Relaxed point defects in HfTiN2 (P4/mmm)

Each is one defect in a periodic cell, named by the atoms that it adds and removes. Nearby atoms may have rearranged, and its site needn't be the most stable one. Unless it was free, the lattice is the bulk crystal's, which may come from another functional.

Ge in place of one N atom (GeHf17N33Ti17), relaxed in r2SCAN:
68
Lattice="3.1161 0 8.7898 6.2323 -6.2323 -4.3949 9.3484 3.1161 0" pbc="T T T"
Ti 10.91 -4.669 -2.195
Ti 7.895 -4.523 -2.203
N 6.233 -3.065 -2.197
N 9.395 -3.07 -2.196
N 12.426 -3.109 -2.178
Ge 15.586 -3.114 -2.196
Ti 10.876 -1.553 -2.196
Ti 13.904 -1.424 -2.196
N 10.91 -4.668 -0.011
N 7.807 -4.65 0.026
Hf 6.236 -3.127 -0.003
Hf 9.362 -3.106 0.01
Hf 12.486 -3.115 0.002
N 4.673 -1.558 -0.002
N 7.794 -1.556 0.001
N 10.915 -1.554 0.004
N 14.016 -1.545 0.043
Hf 3.102 0.003 0.003
Hf 6.227 -0.006 -0.007
Hf 9.351 0.015 0.006
Hf 12.468 0.002 0.001
N 7.781 1.538 -0.023
N 10.92 1.548 -0.04
N 4.678 1.556 0.014
Hf 15.585 -3.115 0.22
Ti 7.788 -4.612 2.2
Ti 10.931 -4.647 2.178
N 6.234 -3.119 2.196
N 9.354 -3.113 2.199
N 12.476 -3.116 2.2
Ti 4.713 -1.565 2.199
Ti 7.794 -1.561 2.2
Ti 10.901 -1.569 2.202
Ti 13.991 -1.529 2.223
N 3.163 -0.002 2.18
N 6.193 -0.043 2.198
N 9.353 -0.048 2.199
N 12.506 -0.043 2.202
Ti 7.689 1.417 2.206
Ti 11.03 1.422 2.198
N 15.587 -3.122 2.295
N 7.784 -4.651 4.369
N 10.925 -4.653 4.353
Hf 6.23 -3.11 4.385
Hf 9.355 -3.122 4.4
Hf 12.482 -3.11 4.385
Hf 15.604 -3.114 4.428
N 4.671 -1.556 4.381
N 7.794 -1.555 4.396
N 10.91 -1.557 4.397
N 14.034 -1.556 4.411
Hf 3.101 0.002 4.362
Hf 6.223 -0.002 4.407
Hf 9.35 0.011 4.392
Hf 12.473 -0.003 4.408
N 7.779 1.541 4.439
N 10.92 1.539 4.423
N 3.114 0.009 6.497
N 6.2 -3.068 6.59
Ti 4.718 -1.573 6.57
Ti 10.912 -1.553 6.593
Ti 7.808 -1.542 6.59
N 6.229 0.004 6.593
N 9.352 0.002 6.593
N 12.473 0.007 6.596
Ti 7.767 1.53 6.614
Ti 10.917 1.5 6.593
Hf 3.119 0.003 8.573
